Relaxed structures from a DFT study of a neutral Be atom on Ga's site in clean GaAs(001)-c(4×4)β

They can include metastable forms and reference structures, such as a clean host or a free molecule. Learned potentials proposed many of the starting structures, and made any amorphous part.

A slab (As62BeGa47H12, net moment 1 μB), relaxed in r2SCAN+rVV10 with the first 28 atoms held:
122
Lattice="11.2954 0 0 0 11.2954 0 0 0 32.5" pbc="T T F"
H 3.413 0.589 6
H 9.061 0.589 6
H 5.058 2.235 6
H 10.706 2.235 6
H 0.589 3.413 6
H 6.237 3.413 6
H 3.413 6.237 6
H 9.061 6.237 6
H 5.058 7.882 6
H 10.706 7.882 6
H 0.589 9.061 6
H 6.237 9.061 6
As 4.236 1.412 6.994
As 9.883 1.412 6.994
As 1.412 4.236 6.994
As 7.06 4.236 6.994
As 4.236 7.06 6.994
As 9.883 7.06 6.994
As 1.412 9.883 6.994
As 7.06 9.883 6.994
Ga 0 0 8.406
Ga 5.648 0 8.406
Ga 2.824 2.824 8.406
Ga 8.472 2.824 8.406
Ga 0 5.648 8.406
Ga 5.648 5.648 8.406
Ga 2.824 8.472 8.406
Ga 8.472 8.472 8.406
As 1.422 1.374 9.816
As 7.07 1.374 9.818
As 4.197 4.246 9.82
As 9.845 4.246 9.815
As 1.422 7.022 9.818
As 7.071 7.021 9.815
As 4.197 9.894 9.814
As 9.846 9.894 9.82
Ga 5.612 2.786 11.203
Ga 11.258 2.788 11.196
Ga 5.611 8.435 11.192
Ga 11.26 8.434 11.203
Ga 2.75 5.576 11.267
Ga 8.399 5.575 11.261
Ga 2.752 11.222 11.261
Ga 8.399 11.224 11.267
As 4.191 1.363 12.622
As 9.839 1.374 12.621
As 4.195 7.02 12.617
As 9.837 7.013 12.621
As 1.341 4.171 12.664
As 6.997 4.173 12.664
As 1.352 9.819 12.665
As 6.99 9.815 12.66
Ga 2.776 2.762 14.049
Ga 8.434 2.774 14.061
Ga 5.591 5.61 14.052
Ga 11.227 5.6 14.061
Ga 2.791 8.416 14.058
Ga 8.423 8.409 14.052
Ga 5.584 11.242 14.058
Ga 11.239 11.257 14.05
As 4.178 4.192 15.448
As 9.824 9.838 15.448
As 1.359 1.362 15.466
As 7.012 1.354 15.451
As 9.823 4.193 15.491
As 1.368 7.004 15.451
As 7.01 7.006 15.473
As 4.184 9.833 15.49
Ga 5.592 2.77 16.844
Ga 11.251 8.429 16.845
Ga 11.248 2.773 16.895
Ga 2.763 5.586 16.871
Ga 8.405 5.604 16.915
Ga 5.608 8.413 16.903
Ga 2.76 11.25 16.894
Ga 8.424 11.247 16.871
As 9.83 1.349 18.293
As 4.175 1.396 18.275
As 1.371 4.186 18.3
As 6.98 4.158 18.286
As 4.168 6.988 18.289
As 9.858 7.035 18.279
As 1.324 9.841 18.281
As 7.028 9.848 18.295
Ga 2.768 2.778 19.74
Ga 8.428 2.773 19.702
Ga 5.547 5.538 19.71
Ga 11.24 5.59 19.702
Ga 2.745 8.421 19.665
Ga 8.48 8.465 19.71
Ga 5.592 11.273 19.665
Ga 11.235 11.251 19.74
As 7.095 6.921 20.969
As 4.114 9.902 21.017
As 1.357 1.364 21.129
As 6.987 1.376 21.113
As 9.782 4.234 21.087
As 1.345 7.029 21.113
As 4.147 4.154 21.233
As 9.862 9.868 21.233
Ga 5.619 8.397 22.14
Be 8.418 5.597 22.175
Ga 11.214 2.808 22.49
Ga 8.479 0.124 22.591
Ga 5.53 2.628 22.643
Ga 2.592 5.534 22.593
Ga 0.093 8.485 22.643
Ga 2.761 11.253 22.587
As 7.127 4.399 23.553
As 9.617 6.886 23.553
As 4.307 7.087 23.703
As 6.929 9.707 23.705
As 9.869 1.5 24.075
As 1.225 4.144 24.083
As 4.105 1.29 24.153
As 1.429 9.91 24.154
As 8.766 3.419 25.135
As 10.597 5.251 25.138
As 6.119 6.084 25.093
As 7.933 7.896 25.093
As 3.369 8.81 25.224
As 5.204 10.646 25.225

A slab (As62BeGa47H12, net moment 1 μB), relaxed in r2SCAN+rVV10 with the first 28 atoms held:
122
Lattice="11.2954 0 0 0 11.2954 0 0 0 32.5" pbc="T T F"
H 3.413 0.589 6
H 9.061 0.589 6
H 5.058 2.235 6
H 10.706 2.235 6
H 0.589 3.413 6
H 6.237 3.413 6
H 3.413 6.237 6
H 9.061 6.237 6
H 5.058 7.882 6
H 10.706 7.882 6
H 0.589 9.061 6
H 6.237 9.061 6
As 4.236 1.412 6.994
As 9.883 1.412 6.994
As 1.412 4.236 6.994
As 7.06 4.236 6.994
As 4.236 7.06 6.994
As 9.883 7.06 6.994
As 1.412 9.883 6.994
As 7.06 9.883 6.994
Ga 0 0 8.406
Ga 5.648 0 8.406
Ga 2.824 2.824 8.406
Ga 8.472 2.824 8.406
Ga 0 5.648 8.406
Ga 5.648 5.648 8.406
Ga 2.824 8.472 8.406
Ga 8.472 8.472 8.406
As 1.423 1.373 9.815
As 7.07 1.374 9.82
As 4.197 4.246 9.822
As 9.845 4.247 9.814
As 1.423 7.021 9.82
As 7.071 7.021 9.813
As 4.197 9.895 9.814
As 9.845 9.894 9.822
Ga 5.611 2.785 11.205
Ga 11.257 2.786 11.192
Ga 5.61 8.434 11.189
Ga 11.259 8.433 11.203
Ga 2.748 5.573 11.269
Ga 8.397 5.573 11.256
Ga 2.749 11.22 11.259
Ga 8.397 11.223 11.269
As 4.188 1.359 12.622
As 9.841 1.374 12.62
As 4.196 7.02 12.617
As 9.833 7.009 12.618
As 1.338 4.166 12.664
As 6.999 4.175 12.665
As 1.352 9.819 12.667
As 6.987 9.812 12.661
Ga 2.772 2.755 14.049
Ga 8.42 8.403 14.049
Ga 11.239 11.258 14.05
Ga 8.436 2.774 14.059
Ga 5.592 5.612 14.052
Ga 11.221 5.595 14.056
Ga 2.793 8.416 14.057
Ga 5.58 11.238 14.057
As 7.009 1.356 15.441
As 4.18 4.184 15.438
As 1.363 7 15.441
As 9.824 9.832 15.44
As 1.36 1.356 15.478
As 9.827 4.188 15.5
As 7.009 7.007 15.483
As 4.184 9.828 15.498
Ga 5.591 2.768 16.841
Ga 2.758 5.577 16.846
Ga 11.251 8.426 16.835
Ga 8.419 11.245 16.846
Ga 11.254 2.77 16.909
Ga 8.401 5.598 16.916
Ga 5.608 8.415 16.918
Ga 2.764 11.245 16.906
As 9.82 1.328 18.285
As 4.185 1.391 18.284
As 6.976 4.148 18.29
As 1.404 4.175 18.307
As 4.157 6.964 18.276
As 9.865 7.032 18.275
As 1.326 9.825 18.288
As 7.027 9.877 18.3
Ga 5.619 0.02 19.703
Ga 8.389 2.722 19.692
Ga 5.487 5.484 19.703
Ga 11.268 5.598 19.675
Ga 2.737 8.385 19.661
Ga 8.503 8.502 19.676
Ga 11.229 11.238 19.732
Ga 2.817 2.785 19.77
As 7.01 6.997 20.86
As 9.892 4.109 21.013
As 4.127 9.876 20.994
As 1.343 1.371 21.111
As 1.362 6.994 21.148
As 6.927 1.444 21.214
As 4.225 4.08 21.318
As 9.855 9.872 21.255
Ga 8.408 5.575 22.194
Ga 5.601 8.408 22.19
Be 5.633 2.75 22.543
Ga 2.678 11.187 22.507
Ga 8.502 0.194 22.603
Ga 11.238 2.761 22.578
Ga 2.598 5.45 22.607
Ga 0.136 8.512 22.638
As 4.42 1.127 23.695
As 7.036 4.257 23.679
As 9.712 6.92 23.729
As 4.311 7.052 23.723
As 6.993 9.677 23.724
As 9.915 1.439 24.168
As 1.276 4.076 24.158
As 1.448 9.919 24.188
As 6.105 6.056 25.146
As 8.78 3.372 25.217
As 10.636 5.183 25.242
As 7.921 7.868 25.18
As 3.407 8.808 25.226
As 5.22 10.654 25.159

A slab (As62BeGa47H12, net moment 1 μB), relaxed in r2SCAN+rVV10 with the first 28 atoms held:
122
Lattice="11.2954 0 0 0 11.2954 0 0 0 32.5" pbc="T T F"
H 3.413 0.589 6
H 9.061 0.589 6
H 5.058 2.235 6
H 10.706 2.235 6
H 0.589 3.413 6
H 6.237 3.413 6
H 3.413 6.237 6
H 9.061 6.237 6
H 5.058 7.882 6
H 10.706 7.882 6
H 0.589 9.061 6
H 6.237 9.061 6
As 4.236 1.412 6.994
As 9.883 1.412 6.994
As 1.412 4.236 6.994
As 7.06 4.236 6.994
As 4.236 7.06 6.994
As 9.883 7.06 6.994
As 1.412 9.883 6.994
As 7.06 9.883 6.994
Ga 0 0 8.406
Ga 5.648 0 8.406
Ga 2.824 2.824 8.406
Ga 8.472 2.824 8.406
Ga 0 5.648 8.406
Ga 5.648 5.648 8.406
Ga 2.824 8.472 8.406
Ga 8.472 8.472 8.406
As 1.423 1.373 9.816
As 7.071 1.373 9.819
As 4.197 4.246 9.821
As 9.845 4.247 9.814
As 1.423 7.021 9.819
As 7.071 7.021 9.814
As 4.196 9.895 9.815
As 9.845 9.894 9.821
Ga 5.61 2.784 11.202
Ga 11.257 2.786 11.194
Ga 5.609 8.434 11.191
Ga 11.259 8.433 11.201
Ga 2.748 5.574 11.268
Ga 8.397 5.573 11.258
Ga 2.75 11.221 11.262
Ga 8.397 11.222 11.268
As 4.191 1.362 12.623
As 9.84 1.373 12.621
As 4.194 7.019 12.618
As 9.834 7.01 12.619
As 1.339 4.167 12.665
As 6.997 4.173 12.662
As 1.351 9.817 12.666
As 6.988 9.813 12.662
Ga 5.59 5.607 14.049
Ga 8.421 8.406 14.049
Ga 11.238 11.255 14.049
Ga 2.774 2.758 14.051
Ga 8.432 2.773 14.056
Ga 11.223 5.597 14.056
Ga 2.79 8.415 14.058
Ga 5.583 11.24 14.059
As 4.18 4.187 15.447
As 1.362 7.001 15.447
As 9.824 9.833 15.445
As 1.365 1.352 15.471
As 7.013 1.355 15.45
As 9.824 4.188 15.492
As 7.008 7.003 15.474
As 4.181 9.832 15.492
Ga 5.588 2.762 16.847
Ga 11.252 8.429 16.842
Ga 11.249 2.761 16.89
Ga 2.759 5.584 16.858
Ga 8.402 5.599 16.908
Ga 5.603 8.411 16.901
Ga 2.764 11.244 16.909
Ga 8.428 11.249 16.862
As 9.848 1.325 18.298
As 4.181 1.389 18.295
As 6.981 4.149 18.287
As 1.392 4.163 18.289
As 4.147 6.992 18.285
As 9.86 7.03 18.274
As 1.325 9.83 18.293
As 7.019 9.862 18.287
Ga 8.42 2.74 19.677
Ga 5.508 5.517 19.678
Ga 11.259 5.578 19.659
Ga 2.758 8.44 19.693
Ga 8.494 8.499 19.67
Ga 5.585 11.26 19.698
Ga 2.753 2.749 19.766
Ga 11.286 11.267 19.771
As 7.001 7.012 20.881
As 9.909 4.101 21.034
As 7.006 1.365 21.139
As 1.363 6.983 21.113
As 4.056 9.95 21.087
As 1.443 1.294 21.205
As 4.15 4.151 21.246
As 9.849 9.882 21.232
Ga 8.41 5.575 22.195
Ga 5.574 8.45 22.18
Be 2.877 0.075 22.434
Ga 8.512 0.152 22.642
Ga 5.463 2.551 22.634
Ga 11.293 2.729 22.571
Ga 2.566 5.478 22.633
Ga 0.05 8.445 22.569
As 7.07 4.287 23.743
As 4.331 7.045 23.727
As 6.936 9.715 23.732
As 1.751 9.845 23.669
As 9.694 6.924 23.752
As 3.995 1.213 24.024
As 9.936 1.44 24.165
As 1.279 4.079 24.179
As 6.119 6.094 25.187
As 7.909 7.928 25.183
As 3.373 8.84 25.163
As 5.172 10.683 25.199
As 8.82 3.365 25.252
As 10.649 5.197 25.259

A slab (As62BeGa47H12, net moment 0.8 μB), relaxed in r2SCAN+rVV10 with the first 28 atoms held:
122
Lattice="11.2954 0 0 0 11.2954 0 0 0 32.5" pbc="T T F"
H 3.413 0.589 6
H 9.061 0.589 6
H 5.058 2.235 6
H 10.706 2.235 6
H 0.589 3.413 6
H 6.237 3.413 6
H 3.413 6.237 6
H 9.061 6.237 6
H 5.058 7.882 6
H 10.706 7.882 6
H 0.589 9.061 6
H 6.237 9.061 6
As 4.236 1.412 6.994
As 9.883 1.412 6.994
As 1.412 4.236 6.994
As 7.06 4.236 6.994
As 4.236 7.06 6.994
As 9.883 7.06 6.994
As 1.412 9.883 6.994
As 7.06 9.883 6.994
Ga 0 0 8.406
Ga 5.648 0 8.406
Ga 2.824 2.824 8.406
Ga 8.472 2.824 8.406
Ga 0 5.648 8.406
Ga 5.648 5.648 8.406
Ga 2.824 8.472 8.406
Ga 8.472 8.472 8.406
As 1.421 1.376 9.816
As 7.069 1.374 9.818
As 4.198 4.244 9.821
As 9.847 4.246 9.813
As 1.422 7.022 9.818
As 7.069 7.024 9.815
As 4.199 9.893 9.813
As 9.847 9.892 9.821
Ga 5.615 2.787 11.207
Ga 11.261 2.792 11.198
Ga 5.613 8.44 11.198
Ga 11.263 8.435 11.206
Ga 2.753 5.58 11.269
Ga 8.405 5.58 11.258
Ga 2.757 11.227 11.259
Ga 8.401 11.227 11.267
As 4.196 1.362 12.626
As 9.842 1.378 12.62
As 4.199 7.022 12.619
As 9.842 7.013 12.624
As 1.342 4.175 12.667
As 7.003 4.179 12.66
As 1.358 9.822 12.661
As 6.993 9.821 12.665
Ga 11.245 11.261 14.045
Ga 2.783 2.767 14.051
Ga 8.438 2.78 14.06
Ga 5.598 5.614 14.054
Ga 11.23 5.602 14.072
Ga 2.796 8.422 14.06
Ga 8.422 8.406 14.053
Ga 5.587 11.245 14.072
As 4.188 4.193 15.446
As 9.832 9.837 15.435
As 1.369 1.361 15.463
As 7.011 1.375 15.454
As 9.818 4.198 15.499
As 1.381 7.004 15.454
As 7.014 7.007 15.478
As 4.194 9.822 15.499
Ga 11.256 8.43 16.836
Ga 8.426 11.251 16.844
Ga 5.617 2.808 16.871
Ga 11.256 2.775 16.884
Ga 2.803 5.611 16.878
Ga 8.372 5.579 16.936
Ga 5.585 8.376 16.929
Ga 2.772 11.249 16.892
As 9.832 1.343 18.27
As 4.186 1.401 18.267
As 1.402 4.181 18.273
As 9.858 7.032 18.259
As 1.344 9.827 18.275
As 7.033 9.853 18.266
As 6.896 4.246 18.359
As 4.251 6.894 18.353
Ga 8.38 2.78 19.62
Be 5.524 5.525 19.647
Ga 11.273 5.602 19.649
Ga 2.783 8.374 19.62
Ga 5.603 11.273 19.65
Ga 2.811 2.806 19.744
Ga 8.47 8.466 19.68
Ga 11.248 11.247 19.719
As 6.925 6.919 20.743
As 9.894 4.114 20.989
As 4.119 9.888 20.989
As 1.373 1.369 21.103
As 7.012 1.369 21.1
As 4.242 4.238 21.128
As 1.375 7.004 21.1
As 9.866 9.861 21.213
Ga 8.385 5.605 22.112
Ga 5.611 8.381 22.113
Ga 5.468 2.616 22.542
Ga 11.252 2.762 22.54
Ga 2.617 5.459 22.545
Ga 2.764 11.248 22.537
Ga 8.516 0.144 22.586
Ga 0.145 8.507 22.584
As 7.066 4.306 23.683
As 9.697 6.945 23.658
As 4.314 7.056 23.682
As 6.955 9.691 23.658
As 4.118 1.269 24.102
As 9.91 1.452 24.127
As 1.278 4.107 24.108
As 1.462 9.898 24.122
As 6.109 6.102 25.124
As 7.927 7.92 25.116
As 8.808 3.391 25.193
As 10.644 5.225 25.172
As 3.398 8.8 25.19
As 5.231 10.637 25.17

A slab (As62BeGa47H12, net moment 0.9 μB), relaxed in r2SCAN+rVV10 with the first 28 atoms held:
122
Lattice="11.2954 0 0 0 11.2954 0 0 0 32.5" pbc="T T F"
H 3.413 0.589 6
H 9.061 0.589 6
H 5.058 2.235 6
H 10.706 2.235 6
H 0.589 3.413 6
H 6.237 3.413 6
H 3.413 6.237 6
H 9.061 6.237 6
H 5.058 7.882 6
H 10.706 7.882 6
H 0.589 9.061 6
H 6.237 9.061 6
As 4.236 1.412 6.994
As 9.883 1.412 6.994
As 1.412 4.236 6.994
As 7.06 4.236 6.994
As 4.236 7.06 6.994
As 9.883 7.06 6.994
As 1.412 9.883 6.994
As 7.06 9.883 6.994
Ga 0 0 8.406
Ga 5.648 0 8.406
Ga 2.824 2.824 8.406
Ga 8.472 2.824 8.406
Ga 0 5.648 8.406
Ga 5.648 5.648 8.406
Ga 2.824 8.472 8.406
Ga 8.472 8.472 8.406
As 1.421 1.376 9.815
As 7.069 1.374 9.819
As 4.198 4.244 9.82
As 9.847 4.246 9.815
As 1.421 7.023 9.818
As 7.069 7.023 9.813
As 4.199 9.893 9.814
As 9.847 9.893 9.82
Ga 5.613 2.788 11.207
Ga 11.262 2.79 11.2
Ga 5.615 8.438 11.195
Ga 11.261 8.436 11.206
Ga 2.753 5.578 11.267
Ga 8.403 5.581 11.258
Ga 2.756 11.228 11.259
Ga 8.403 11.227 11.269
As 4.19 1.367 12.626
As 9.842 1.377 12.622
As 4.199 7.022 12.616
As 9.837 7.018 12.624
As 1.346 4.173 12.667
As 7.003 4.178 12.66
As 1.355 9.825 12.661
As 6.994 9.816 12.664
Ga 2.778 2.763 14.063
Ga 8.437 2.78 14.062
Ga 5.598 5.614 14.052
Ga 11.223 5.598 14.06
Ga 2.796 8.422 14.053
Ga 8.426 8.412 14.065
Ga 5.59 11.249 14.059
Ga 11.245 11.261 14.052
As 7.014 1.364 15.447
As 1.366 7.01 15.438
As 1.351 1.369 15.478
As 4.197 4.19 15.45
As 9.826 4.195 15.495
As 7.017 6.998 15.482
As 4.186 9.837 15.486
As 9.825 9.853 15.45
Ga 2.764 5.586 16.843
Ga 11.254 8.435 16.835
Ga 5.628 2.794 16.868
Ga 11.214 2.75 16.922
Ga 8.383 5.569 16.938
Ga 5.614 8.416 16.895
Ga 2.765 11.255 16.892
Ga 8.452 11.292 16.878
As 4.188 1.4 18.265
As 1.38 4.185 18.273
As 4.164 6.983 18.267
As 9.861 7.032 18.258
As 1.317 9.853 18.276
As 7.031 9.876 18.266
As 9.742 1.433 18.357
As 7.072 4.068 18.356
Be 8.408 2.744 19.64
Ga 5.545 5.476 19.628
Ga 2.743 8.422 19.648
Ga 5.632 0.017 19.672
Ga 2.771 2.776 19.72
Ga 11.237 5.575 19.673
Ga 8.508 8.509 19.655
Ga 11.203 11.293 19.694
As 7.002 7.011 20.841
As 9.793 4.039 20.879
As 7.088 1.467 21.002
As 4.115 9.924 20.987
As 1.35 1.367 21.108
As 1.347 7.012 21.099
As 4.154 4.152 21.219
As 9.865 9.888 21.217
Ga 8.433 5.559 22.121
Ga 5.583 8.43 22.148
Ga 8.476 0.181 22.539
Ga 5.529 2.545 22.544
Ga 11.201 2.803 22.476
Ga 2.579 5.506 22.585
Ga 0.141 8.534 22.591
Ga 2.759 11.264 22.551
As 7.049 4.317 23.682
As 9.7 6.952 23.661
As 4.298 7.078 23.694
As 6.941 9.727 23.676
As 4.121 1.282 24.115
As 9.882 1.484 24.08
As 1.229 4.111 24.082
As 1.445 9.926 24.139
As 6.101 6.114 25.124
As 7.92 7.929 25.106
As 8.793 3.394 25.186
As 10.629 5.231 25.183
As 3.375 8.811 25.209
As 5.213 10.642 25.199

A slab (As62BeGa47H12, net moment 0.8 μB), relaxed in r2SCAN+rVV10 with the first 28 atoms held:
122
Lattice="11.2954 0 0 0 11.2954 0 0 0 32.5" pbc="T T F"
H 3.413 0.589 6
H 9.061 0.589 6
H 5.058 2.235 6
H 10.706 2.235 6
H 0.589 3.413 6
H 6.237 3.413 6
H 3.413 6.237 6
H 9.061 6.237 6
H 5.058 7.882 6
H 10.706 7.882 6
H 0.589 9.061 6
H 6.237 9.061 6
As 4.236 1.412 6.994
As 9.883 1.412 6.994
As 1.412 4.236 6.994
As 7.06 4.236 6.994
As 4.236 7.06 6.994
As 9.883 7.06 6.994
As 1.412 9.883 6.994
As 7.06 9.883 6.994
Ga 0 0 8.406
Ga 5.648 0 8.406
Ga 2.824 2.824 8.406
Ga 8.472 2.824 8.406
Ga 0 5.648 8.406
Ga 5.648 5.648 8.406
Ga 2.824 8.472 8.406
Ga 8.472 8.472 8.406
As 1.419 1.375 9.817
As 7.069 1.375 9.818
As 4.199 4.245 9.821
As 9.846 4.245 9.813
As 1.421 7.023 9.817
As 7.067 7.023 9.814
As 4.198 9.893 9.813
As 9.847 9.893 9.821
Ga 5.615 2.787 11.208
Ga 11.258 2.791 11.2
Ga 5.611 8.437 11.196
Ga 11.264 8.437 11.206
Ga 2.753 5.58 11.269
Ga 8.403 5.578 11.256
Ga 2.755 11.225 11.261
Ga 8.403 11.229 11.267
As 4.193 1.364 12.621
As 9.84 1.378 12.626
As 4.197 7.025 12.623
As 9.839 7.012 12.617
As 1.344 4.173 12.662
As 7.005 4.177 12.664
As 1.358 9.82 12.667
As 6.993 9.819 12.658
Ga 8.426 8.41 14.045
Ga 2.778 2.762 14.052
Ga 8.437 2.78 14.072
Ga 5.594 5.609 14.052
Ga 11.228 5.602 14.06
Ga 2.796 8.421 14.072
Ga 5.586 11.244 14.06
Ga 11.25 11.265 14.051
As 4.184 4.19 15.444
As 9.832 9.837 15.434
As 1.37 1.362 15.473
As 7.001 1.366 15.453
As 9.843 4.189 15.5
As 1.371 6.995 15.453
As 7.015 7.008 15.468
As 4.185 9.847 15.5
Ga 11.261 8.436 16.835
Ga 8.431 11.256 16.842
Ga 5.552 2.743 16.87
Ga -0.001 2.798 16.921
Ga 2.738 5.547 16.877
Ga 8.41 5.603 16.903
Ga 5.609 8.414 16.896
Ga 2.795 11.288 16.928
As 9.852 1.335 18.265
As 6.978 4.153 18.266
As 4.158 6.977 18.26
As 9.879 7.026 18.263
As 1.335 9.847 18.271
As 7.026 9.874 18.269
As 4.096 1.484 18.357
As 1.484 4.091 18.363
Ga 5.568 0.017 19.622
Ga 8.419 2.743 19.646
Ga 0.015 5.566 19.621
Ga 2.746 8.412 19.646
Be 2.777 2.772 19.711
Ga 5.476 5.477 19.678
Ga 8.512 8.508 19.653
Ga 11.288 11.287 19.746
As 7.005 6.999 20.832
As 1.46 1.458 21.008
As 9.915 4.112 20.988
As 4.117 9.909 20.987
As 7.007 1.36 21.099
As 4.06 4.056 21.119
As 1.365 6.997 21.099
As 9.884 9.881 21.21
Ga 8.428 5.588 22.145
Ga 5.593 8.424 22.146
Ga 2.737 0 22.499
Ga 5.466 2.602 22.547
Ga 0.002 2.733 22.503
Ga 2.602 5.455 22.549
Ga 8.521 0.145 22.586
Ga 0.144 8.51 22.583
As 7.059 4.301 23.676
As 9.712 6.948 23.689
As 4.308 7.048 23.673
As 6.957 9.707 23.689
As 4.112 1.26 24.104
As 9.931 1.453 24.105
As 1.269 4.101 24.112
As 1.464 9.917 24.095
As 6.105 6.098 25.119
As 7.918 7.911 25.13
As 8.809 3.37 25.18
As 10.643 5.203 25.192
As 3.377 8.802 25.175
As 5.209 10.635 25.187

A slab (As62BeGa47H12, net moment 0.1 μB), relaxed in r2SCAN+rVV10 with the first 28 atoms held:
122
Lattice="11.2954 0 0 0 11.2954 0 0 0 32.5" pbc="T T F"
H 3.413 0.589 6
H 9.061 0.589 6
H 5.058 2.235 6
H 10.706 2.235 6
H 0.589 3.413 6
H 6.237 3.413 6
H 3.413 6.237 6
H 9.061 6.237 6
H 5.058 7.882 6
H 10.706 7.882 6
H 0.589 9.061 6
H 6.237 9.061 6
As 4.236 1.412 6.994
As 9.883 1.412 6.994
As 1.412 4.236 6.994
As 7.06 4.236 6.994
As 4.236 7.06 6.994
As 9.883 7.06 6.994
As 1.412 9.883 6.994
As 7.06 9.883 6.994
Ga 0 0 8.406
Ga 5.648 0 8.406
Ga 2.824 2.824 8.406
Ga 8.472 2.824 8.406
Ga 0 5.648 8.406
Ga 5.648 5.648 8.406
Ga 2.824 8.472 8.406
Ga 8.472 8.472 8.406
As 1.418 1.378 9.814
As 7.069 1.374 9.821
As 4.198 4.244 9.823
As 9.848 4.244 9.812
As 1.421 7.023 9.821
As 7.067 7.024 9.813
As 4.201 9.89 9.812
As 9.847 9.893 9.823
Ga 5.622 2.796 11.208
Ga 11.263 2.795 11.201
Ga 5.617 8.441 11.199
Ga 11.261 8.435 11.209
Ga 2.759 5.585 11.277
Ga 8.408 5.585 11.257
Ga 2.761 11.231 11.252
Ga 8.407 11.233 11.277
As 4.197 1.368 12.616
As 9.842 1.393 12.63
As 4.215 7.021 12.628
As 9.839 7.015 12.625
As 1.336 4.181 12.669
As 7.008 4.184 12.663
As 1.361 9.827 12.656
As 7.003 9.809 12.667
Ga 2.784 2.772 14.041
Ga 2.802 8.425 14.05
Ga 5.596 11.249 14.049
Ga 11.25 11.267 14.041
Ga 8.468 2.825 14.084
Ga 5.644 5.646 14.077
Ga 11.197 5.582 14.085
Ga 8.406 8.378 14.077
As 7.022 1.375 15.428
As 4.202 4.197 15.424
As 1.364 7.013 15.428
As 9.838 9.833 15.424
As 1.364 1.377 15.461
As 4.206 9.829 15.483
As 9.747 4.287 15.567
As 7.112 6.922 15.55
Ga 5.638 2.814 16.842
Ga 11.225 2.817 16.848
Ga 2.774 5.594 16.824
Ga 11.229 8.404 16.843
Ga 8.438 11.259 16.824
Be 8.419 5.614 16.876
Ga 5.658 8.383 16.856
Ga 2.777 11.256 16.879
As 7.084 4.255 18.158
As 4.174 6.989 18.248
As 9.783 6.954 18.154
As 9.846 1.348 18.255
As 4.205 1.412 18.25
As 1.394 4.191 18.262
As 1.331 9.833 18.256
As 7.048 9.863 18.253
Ga 8.4 2.793 19.596
Ga 5.562 5.494 19.604
Ga 11.241 5.639 19.597
Ga 2.757 8.417 19.635
Ga 8.544 8.473 19.604
Ga 5.617 11.281 19.634
Ga 2.785 2.783 19.708
Ga 11.252 11.254 19.708
As 7.021 7.015 20.823
As 9.91 4.127 20.967
As 4.129 9.908 20.98
As 1.374 1.368 21.103
As 7.025 1.383 21.081
As 1.358 7.011 21.082
As 4.174 4.16 21.201
As 9.877 9.864 21.201
Ga 8.432 5.599 22.143
Ga 5.609 8.426 22.145
Ga 11.254 2.78 22.531
Ga 2.778 11.256 22.542
Ga 8.534 0.159 22.574
Ga 5.506 2.576 22.588
Ga 2.58 5.499 22.575
Ga 0.162 8.528 22.588
As 7.078 4.312 23.687
As 9.72 6.955 23.685
As 4.318 7.07 23.681
As 6.964 9.717 23.683
As 4.115 1.269 24.134
As 9.928 1.461 24.123
As 1.278 4.106 24.125
As 1.47 9.918 24.132
As 6.111 6.108 25.129
As 7.927 7.922 25.129
As 8.812 3.389 25.205
As 10.645 5.223 25.202
As 3.401 8.802 25.204
As 5.233 10.636 25.206
